Relaxed structures: amorphous Hf75Sr19Al6 oxynitride with 28% N

A learned potential made each cell by melting and quenching, and DFT then relaxed it at 0 K.

A cell of the glass, with its volume free (Al3Hf29N17O44Sr7), relaxed in r2SCAN+rVV10:
100
Lattice="11.0833 0 0 0 11.0833 0 0 0 11.0833" pbc="T T T"
O 9.345 2.606 0.124
Hf 8.632 4.619 0.093
Al 11.073 2.279 0.271
O 7.921 10.94 0.466
O 2.228 5.414 0.558
Hf 9.753 10.369 0.628
Sr 2.529 0.327 0.656
N 6.228 1.748 0.737
O 10.457 5.343 0.832
N 4.874 10.419 1.093
N 8.026 6.456 1.163
O 5.404 6.931 1.431
Sr 3.175 7.839 1.372
Hf 8.084 1.812 1.6
O 4.693 4.147 1.558
Hf 2.659 3.757 1.749
O 0.844 2.743 1.791
O 9.917 8.699 1.766
Hf 6.353 5.195 2.013
N 8 3.823 2.133
Sr 6.899 8.829 2.102
Hf 9.78 6.615 2.223
O 9.718 0.523 2.28
Hf 5.297 0.754 2.454
O 0.869 7.306 2.643
N 3.591 1.865 2.737
N 1.607 10.397 2.843
O 7.293 0.853 3.244
Hf 0.231 9.105 3.326
O 10.338 5.007 3.497
N 2.217 4.679 3.574
O 4.545 10.637 3.93
Hf 2.7 0.498 4.039
O 6.476 4.96 3.991
O 3.553 7.718 3.977
Hf 0.549 3.526 4.098
Hf 8.535 4.299 4.094
O 9.63 2.558 4.207
O 8.78 6.784 4.168
Hf 9.229 0.562 4.329
Hf 1.984 6.608 4.332
O 9.494 9.58 4.281
O 6.364 8.841 4.579
Sr 4.271 3.66 4.841
O 1.678 2.011 4.921
N 0.648 8.144 5.221
Hf 4.42 9.089 5.272
O 10.914 0.292 5.684
Hf 9.568 7.978 5.678
O 7.992 0.311 5.829
Sr 6.715 6.507 5.839
Al 7.123 9.895 5.806
N 2.973 10.607 6.016
N 0.311 3.865 6.125
O 8.189 4.205 6.173
O 2.557 6.24 6.228
O 5.018 1.935 6.354
Hf 1.172 9.801 6.511
O 5.135 4.975 6.694
O 5.594 10.238 6.659
Hf 0.678 1.852 6.784
O 4.89 7.773 6.886
N 7.966 8.637 6.916
N 9.993 6.39 6.995
Hf 9.813 4.269 7.335
Hf 4.253 0.586 7.468
Hf 0.961 6.809 7.478
O 10.527 8.866 7.492
Sr 6.395 3.251 7.719
O 2.503 1.963 7.784
O 10.042 2.288 7.799
Hf 3.925 6.008 7.849
N 2.067 8.542 7.96
Sr 9.186 11.077 7.984
O 0.739 11.024 8.143
Hf 6.235 8.87 8.344
N 1.915 5.289 8.584
Hf 9.273 7.444 8.659
O 7.282 6.988 8.831
O 7.043 10.676 8.79
O 4.459 10.101 9.021
O 4.357 4.238 9.082
Hf 2.538 3.39 9.169
O 5.128 1.588 9.305
O 9.485 5.092 9.317
Al 3.377 8.728 9.268
Hf 0.62 9.333 9.377
N 0.141 7.252 9.497
N 4.447 7.263 9.501
O 9.693 9.366 9.92
O 0.698 3.36 10.124
Hf 0.696 5.493 10.375
O 6.513 8.838 10.495
Hf 6.017 11.037 10.543
Hf 6.137 6.832 10.564
O 2.235 9.221 10.588
N 6.61 4.686 10.704
Hf 5.186 3.185 10.822
O 0.139 0.493 10.981
O 3.137 2.683 10.991

A cell of the glass, with its volume free (Al2Hf31N18O46Sr8), relaxed in r2SCAN+rVV10:
105
Lattice="11.3203 0 0 0 11.3203 0 0 0 11.3203" pbc="T T T"
O 3.983 10.308 0.239
O 1.484 1.149 0.272
O 7.735 5.558 0.265
Hf 8.847 3.786 0.395
O 1.228 7.285 0.489
Hf 3.509 0.986 0.575
O 4.015 3.056 0.56
O 10.992 3.123 0.628
N 9.207 7.756 0.57
Hf 5.933 9.693 0.632
Hf 9.14 9.796 0.592
Hf 10.81 0.975 0.74
O 6.717 3.244 0.753
Sr 2.959 5.282 0.999
N 6.337 7.768 1.344
Hf 6.846 1.286 1.452
N 8.849 1.875 1.469
Hf 10.902 6.686 1.492
Sr 2.34 9.028 1.545
N 7.534 10.586 1.732
N 10.792 10.356 1.882
O 9.574 5.031 1.998
Hf 7.915 6.63 1.962
O 4.892 1.076 2.284
O 2.584 11.3 2.401
N 0.95 5.321 2.553
O 10.942 1.52 2.74
Hf 11.208 3.646 2.664
O 3.523 6.911 2.697
O 5.234 9.636 2.688
Sr 5.218 3.7 2.868
O 0.669 7.922 2.978
O 9.437 7.423 3.208
O 6.545 5.799 3.311
Hf 5.323 7.567 3.405
Hf 1.076 0.513 3.595
Hf 9.059 1.607 3.594
O 7.083 2.099 3.573
O 1.592 2.594 3.653
Hf 10.529 9.153 3.679
Hf 7.192 10.095 3.727
Hf 4.178 11.048 3.79
Hf 1.933 6.45 3.907
N 9.059 10.835 4.173
N 9.839 3.454 4.269
O 3.555 9.135 4.41
O 6.983 8.303 4.482
O 0.671 10.172 4.734
Sr 8.63 5.595 4.868
N 5.935 11.254 4.896
O 2.666 0.592 4.987
N 2.801 4.904 5
N 4.633 2.898 5.117
O 4.871 6.87 5.345
Hf 2.596 2.786 5.457
O 11.141 1.083 5.598
Hf 6.373 2.025 5.607
N 1.307 7.161 5.834
O 9.895 8.807 5.768
O 8.594 1.566 6.071
Hf 10.218 3.002 6.172
Hf 4.707 4.919 6.195
Hf 3.361 8.293 6.225
Hf 9.395 10.898 6.199
O 6.681 3.996 6.315
O 0.821 3.548 6.366
Hf 1.358 11.291 6.595
Al 5.987 10.746 6.672
Hf 1.799 5.319 6.868
Hf 0.203 8.518 6.979
N 9.268 4.553 7.106
Sr 6.892 7.852 7.096
O 4.958 9.367 7.064
O 7.683 10.304 7.12
N 2.072 9.518 7.25
N 5.762 1.064 7.422
O 2.451 1.42 7.4
N 3.398 3.913 7.473
O 3.348 6.598 7.467
O 10.932 10.57 7.484
O 5.676 5.725 7.916
Hf 4.286 2.189 8.256
Hf 7.342 4.477 8.254
O 0.601 5.109 8.508
O 11.08 7.53 8.614
N 8.095 6.408 8.855
Hf 9.92 5.4 8.958
Sr 3.73 10.016 9.159
Sr 7.694 0.651 9.328
O 5.814 3.233 9.301
Hf 4.286 6.44 9.354
N 8.815 3.691 9.675
O 5.586 7.974 9.719
Sr 1.435 3.097 9.819
O 2.846 7.881 9.788
O 3.545 1.291 9.858
Hf 1.171 6.734 9.91
O 2.582 5.298 10.049
Hf 7.406 7.328 10.533
O 7.517 9.476 10.569
O 9.773 11.303 10.665
O 5.095 5.434 10.903
O 10.837 5.682 10.857
Al 5.431 3.723 10.958
O 6.052 0.535 11.122

A cell of the glass, with its volume free (Al2Hf31N18O46Sr8), relaxed in r2SCAN+rVV10:
105
Lattice="11.417 0 0 0 11.417 0 0 0 11.417" pbc="T T T"
O 0.041 10.903 0.024
O 10.001 2.244 0.093
O 10.191 7.893 0.187
Hf 0.475 8.942 0.169
Hf 4.222 2.061 0.348
Sr 1.857 4.936 0.267
O 7.701 0.403 0.631
Hf 6.071 10.052 0.836
Hf 6.801 4.887 0.853
O 0.866 2.777 1.045
O 5.03 3.891 0.99
Hf 3.513 7.983 1.238
N 5.135 0.501 1.296
O 8.244 6.303 1.486
O 7.741 9.03 1.523
O 2.071 9.282 1.566
N 7.867 3.164 1.672
Hf 10.012 3.387 1.867
N 11.144 5.268 1.929
O 3.49 6.038 1.889
O 3.246 2.524 2.038
Hf 10.05 6.925 2.032
Sr 9.496 10.799 2.203
Hf 6.695 1.462 2.289
O 11.077 8.843 2.262
O 4.949 8.997 2.324
O 6.054 5.349 2.829
N 10.617 1.773 2.875
Hf 1.361 2.027 2.912
Hf 4.083 4.25 2.893
O 1.89 0.121 3.008
O 7.196 11.277 3.322
Sr 6.778 7.712 3.393
Hf 1.252 9.632 3.422
N 1.948 4.135 3.529
N 5.676 2.641 3.621
Sr 4.196 11.21 3.594
Hf 0.613 5.697 3.887
Hf 7.134 4.163 4.122
N 10.069 6.707 4.075
N 9.184 3.884 4.243
N 1.238 7.627 4.256
O 11.129 10.331 4.497
O 8.554 9.179 4.739
O 0.773 2.004 4.94
Hf 10.15 2.195 4.863
O 4.097 4.234 5.104
Hf 10.416 8.451 5.102
O 3.221 1.68 5.25
O 2.541 9.761 5.227
O 7.439 6.005 5.27
Hf 7.469 10.825 5.329
O 6.059 8.909 5.413
O 8.774 0.902 5.516
Hf 2.189 3.412 5.468
O 5.72 0.403 5.654
Hf 5.111 2.319 5.665
O 0.11 4.91 5.728
Hf 9.402 5.542 5.703
Al 1.882 8.185 5.869
O 6.732 3.48 5.96
Sr 0.905 11.36 6.444
N 9.46 7.439 6.639
Hf 7.458 8.127 6.66
O 0.378 8.695 6.751
O 10.563 2.564 6.879
Sr 4.439 10.163 6.872
O 2.727 7.164 6.982
Sr 4.573 5.528 7.122
N 7.559 10.051 7.345
N 2.061 3.754 7.448
Sr 8.255 2.508 7.467
O 4.595 2.458 7.724
O 9.259 4.82 7.754
Hf 0.106 4.006 7.936
O 6.281 7.176 8.004
O 2.504 0.232 8.252
Hf 10.579 7.572 8.389
O 6.251 4.386 8.54
Hf 2.583 2.223 8.726
O 0.467 6.049 8.672
O 3.405 9.003 8.757
Hf 2.196 7.405 8.971
Hf 7.781 5.547 9.125
Hf 7.157 10.828 9.146
Al 5.273 3.145 9.208
N 5.209 11.27 9.214
O 8.323 1.066 9.326
N 0.631 2.641 9.418
N 8.89 7.26 9.383
O 3.826 6.414 9.505
O 0.501 8.704 9.499
Hf 5.34 7.795 9.787
Hf 3.523 10.673 9.921
O 3.694 3.302 10.058
N 6.949 9.262 10.402
O 6.045 2.334 10.56
O 8.118 4.217 10.598
O 2.62 0.996 10.839
N 6.526 6.459 10.824
Hf 8.063 2.106 11.007
Hf 0.422 1.473 11.057
O 1.94 7.423 11.208
Hf 8.133 7.822 11.219
N 4.413 9.1 11.182

A cell of the glass, with its volume free (Al3Hf29N17O44Sr7), relaxed in r2SCAN+rVV10:
100
Lattice="11.2335 0 0 0 11.2335 0 0 0 11.2335" pbc="T T T"
N 4.612 0.674 0.023
N 8.376 3.396 0.059
Hf 0.499 0.288 0.228
O 4.382 6.876 0.226
Hf 6.635 10.959 0.186
Sr 0.445 4.478 0.297
Hf 8.21 5.46 1.032
Hf 9.142 8.412 0.955
O 10.711 9.898 1.042
O 1.82 1.59 1.224
O 7.474 1.154 1.444
N 7.494 7.288 1.545
Sr 4.649 4.707 1.558
N 10.453 1.289 1.672
Sr 1.542 8.374 1.814
Hf 3.614 1.038 1.92
O 9.831 4.553 1.893
O 3.509 10.22 1.894
Hf 8.889 2.63 1.991
O 6.273 10.251 2.146
O 6.975 4.605 2.434
O 1.138 4.022 2.761
O 4.92 2.212 2.877
O 9.273 8.874 2.988
Al 4.804 9.788 3.017
Hf 10.204 10.648 2.99
Hf 0.736 2.109 3.056
Hf 6.671 0.833 3.275
O 0.388 6.775 3.267
O 4.451 8.198 3.638
O 0.663 9.701 3.649
O 7.735 2.521 3.731
Hf 10.782 5.084 3.703
O 10.192 2.995 3.797
O 8.496 0.117 3.947
N 2.5 1.209 3.9
Sr 7.316 7.965 4.011
O 8.884 5.867 4.196
N 5.17 11.056 4.336
N 11.023 0.706 4.5
Hf 7.301 4.548 4.472
Hf 1.494 11.031 5.056
Hf 9.335 1.724 5.173
Hf 3.957 2.219 5.167
Sr 10.753 7.858 5.294
N 5.671 3.425 5.52
Hf 3.73 8.102 5.499
O 6.293 6.084 5.62
O 0.021 5.052 5.759
O 2.101 9.138 5.816
N 8.479 3.678 5.904
O 3.324 6.279 6.095
N 2.97 3.63 6.192
O 7.524 0.9 6.28
Hf 5.793 10.92 6.282
O 8.401 8.189 6.374
N 5.229 8.944 6.505
Hf 4.686 4.88 6.688
O 4.373 1.001 6.763
O 10.494 2.148 6.843
O 1.379 0.345 6.997
Hf 6.998 2.723 7.024
Hf 1.615 5.095 7.029
Hf 9.877 4.08 7.361
Hf 7.459 6.754 7.357
O 0.864 6.912 7.73
O 6.373 4.875 7.96
O 9.237 5.989 8.107
Hf 0.957 1.94 8.203
N 0.489 4.082 8.437
Sr 1.515 9.455 8.36
O 6.013 10.787 8.363
O 5.817 2.429 8.636
N 8.436 3.13 8.561
O 3.499 5.006 8.582
Hf 5.027 8.979 8.554
Sr 8.421 9.86 8.614
O 3.397 7.824 8.701
N 6.653 7.766 8.909
Hf 4.424 1.033 9.087
O 10.478 8.764 9.092
N 2.761 2.145 9.185
O 3.563 10.427 9.161
Hf 10.757 6.908 9.266
N 11.072 1.11 9.747
Al 3.464 3.662 9.848
Hf 6.783 3.905 9.832
O 7.836 0.619 10.027
Hf 9.171 1.988 10.01
Hf 3.034 6.451 10.083
O 1.16 6.88 10.61
O 5.021 3.609 10.721
O 6.87 5.676 10.736
O 5.143 9.331 10.848
Hf 6.368 7.679 11.05
N 7.828 9.319 11.021
Al 3.648 10.295 11.03
O 2.705 4.641 11.092
O 1.891 10.099 11.098
O 9.739 6.656 11.193

A cell of the glass, with its volume free (Al2Hf31N18O46Sr8), relaxed in r2SCAN+rVV10:
105
Lattice="11.2389 0 0 0 11.2389 0 0 0 11.2389" pbc="T T T"
O 6.905 11.039 0.056
O 2.081 9.552 0.33
O 10.781 1.403 0.361
O 8.333 8.763 0.584
N 10.05 3.817 0.673
O 2.135 2.302 0.756
O 3.58 4.719 0.84
N 7.106 5.605 0.8
O 3.332 7.312 1.22
N 4.527 9.89 1.318
Hf 6.459 9.373 1.37
O 10.144 6.453 1.521
Sr 5.102 1.154 1.62
Hf 8.305 4.026 1.63
Hf 0.344 2.824 1.766
Sr 10.683 8.878 1.786
O 7.389 2.295 1.892
Hf 2.815 9.259 2.361
Hf 2.961 5.728 2.491
Al 6.788 6.153 2.541
N 0.986 4.761 2.607
O 1.1 10.407 2.817
O 6.878 7.904 2.867
O 7.075 10.642 2.854
N 10.191 1.948 2.992
O 1.67 7.541 3.037
O 5.191 5.522 3.053
Hf 8.38 1.082 3.253
O 4.482 2.701 3.282
N 8.277 5.183 3.366
Hf 10.281 6.039 3.481
O 3.62 10.992 3.611
N 9.551 10.664 3.893
Hf 0.115 0.525 3.977
N 1.524 2.177 4.004
O 9.542 7.864 4.01
O 3.987 8.263 3.967
Hf 8.067 9.285 4.233
Al 4.751 4.169 4.28
Hf 3.41 1.56 4.549
Hf 1.179 4.102 4.594
N 3.071 5.218 4.553
O 10.376 4.371 4.814
O 7.8 1.962 4.934
Hf 2.336 7.268 4.972
O 0.477 6.529 5.237
Hf 4.283 9.919 5.221
Sr 5.661 6.83 5.259
O 6.222 9.248 5.281
Hf 8.345 4.191 5.401
N 6.252 4.347 5.397
O 5.11 0.628 5.732
O 4.149 3.013 5.733
N 2.2 9.191 5.68
Sr 10.862 9.019 5.932
O 0 0.604 6.05
Hf 6.148 2.438 6.281
O 8.488 9.647 6.255
O 2.724 0.797 6.514
O 1.2 3.694 6.721
O 8.801 5.598 6.802
O 3.489 6.923 6.887
Sr 9.025 0.813 7.055
Hf 1.15 1.788 7.3
N 7.927 3.084 7.251
Sr 3.456 4.461 7.325
O 6.263 7.526 7.417
Hf 6.764 9.432 7.359
N 4.527 9.718 7.383
Sr 11.136 5.739 7.488
Hf 2.711 8.764 7.58
Hf 4.215 0.511 7.913
O 6.512 0.149 8.022
O 0.632 8.088 8.036
O 5.297 2.295 8.168
Hf 8.242 4.638 8.489
O 11.092 1.58 8.769
O 2.609 2.131 8.886
Hf 5.034 6.996 8.893
O 2.147 10.26 8.909
O 8.034 9.027 9.038
O 10.099 4.196 9.225
N 6.717 5.773 9.322
N 3.109 7.85 9.545
N 8.552 0.884 9.554
N 4.122 5.163 9.638
Hf 6.535 1.339 9.74
O 9.433 6.537 9.846
O 4.566 0.13 9.917
Hf 0.943 8.771 9.901
Hf 9.811 2.349 10.178
O 7.514 3.281 10.218
O 1.404 4.696 10.363
Hf 8.674 10.286 10.376
N 5.75 8.217 10.508
Sr 1.381 0.502 10.625
Hf 3.039 3.308 10.556
Hf 7.665 7.198 10.552
Hf 4.044 9.509 10.616
O 10.656 9.859 10.57
Hf 5.864 4.53 10.729
Hf 2.731 6.298 10.823
O 5.013 2.637 10.886
Hf 10.739 5.524 11
O 0.811 7.133 11.01

A cell of the glass, with its volume free (Al3Hf29N17O44Sr7), relaxed in r2SCAN+rVV10:
100
Lattice="11.1116 0 0 0 11.1116 0 0 0 11.1116" pbc="T T T"
Sr 3.114 10.13 0.109
Hf 0.562 1.801 0.161
Sr 3.624 5.329 0.373
O 6.215 5.485 0.482
N 7.144 2.767 0.766
N 9.88 8.562 0.754
O 5.345 10.625 0.787
O 10.158 5.484 0.965
Hf 8.655 1.418 1.102
Hf 0.344 7.316 1.146
Hf 8.165 4.627 1.206
O 4.207 3.16 1.272
Al 6.304 7.134 1.426
O 4.527 7.39 1.372
O 10.648 0.443 1.477
O 1.856 8.619 1.618
O 1.697 5.788 1.768
Al 5.83 2.927 1.951
Hf 0.298 4.294 2.104
N 1.2 2.421 2.163
N 9.43 3.217 2.209
Hf 8.809 8.173 2.382
N 7.673 6.284 2.482
O 7.765 0.406 2.646
O 6.65 8.733 2.664
Hf 5.884 10.751 2.709
O 2.66 0.315 2.783
Hf 3.136 2.34 2.83
Hf 3.243 7.828 2.835
O 10.498 7.232 2.94
O 5.227 1.592 3.04
Hf 0.624 0.602 3.102
O 6.498 3.894 3.301
O 9.428 9.66 3.568
N 4.121 9.468 3.716
O 11.037 4.478 4.074
O 4.962 6.721 4.053
O 10.137 1.228 4.32
Hf 9.199 3.207 4.305
N 3.728 3.642 4.28
Hf 6.929 5.713 4.346
O 2.252 6.881 4.292
Hf 5.792 8.617 4.732
Hf 8.432 10.979 4.658
O 1.861 1.704 4.798
O 1.064 10.444 4.837
N 6.479 10.513 4.809
Hf 5.57 2.875 4.906
Hf 3.052 10.822 4.916
Sr 11.072 8.324 4.959
O 7.608 2.084 5.148
Hf 3.533 5.593 5.127
O 8.514 4.879 5.181
O 7.461 7.462 5.216
O 4.249 1.333 5.631
N 5.632 4.671 5.976
Hf 0.077 1.496 6.121
Al 2.921 2.62 6.115
O 2.063 4.289 6.096
Hf 0.188 4.836 6.051
O 9.028 9.629 6.132
N 10.188 3.165 6.264
O 3.376 9.894 6.678
O 0.306 6.738 6.789
O 5.858 8.69 6.802
N 3.416 6.577 6.984
Hf 7.867 8.392 7.127
Sr 5.7 0.086 7.218
O 1.655 1.858 7.312
Sr 7.97 3.615 7.404
O 10.266 0.525 7.499
N 3.902 3.002 7.889
Hf 4.622 4.932 7.88
Hf 4.135 8.303 7.928
O 7.405 1.449 8.349
O 0.46 4.562 8.273
Sr 1.345 10.573 8.326
Hf 1.601 6.539 8.363
O 8.418 6.932 8.439
N 7.811 9.635 8.755
Hf 2.082 3.073 8.932
O 5.267 6.86 8.934
Hf 8.946 0.308 9.049
O 6.22 4.397 8.965
O 2.381 8.339 8.963
O 2.873 5.109 9.218
O 4.852 9.822 9.277
O 10.457 9.953 9.481
Hf 6.946 6.165 9.792
Sr 5.688 2.213 9.962
N 0.13 6.907 9.989
Hf 9.525 8.312 9.95
N 2.059 1.238 10.063
Hf 10.572 4.962 10.05
O 8.547 4.822 10.234
O 9.791 1.725 10.39
Hf 6.54 9.68 10.422
O 7.83 0.065 10.895
N 0.85 3.75 10.859
N 7.268 7.886 11.051
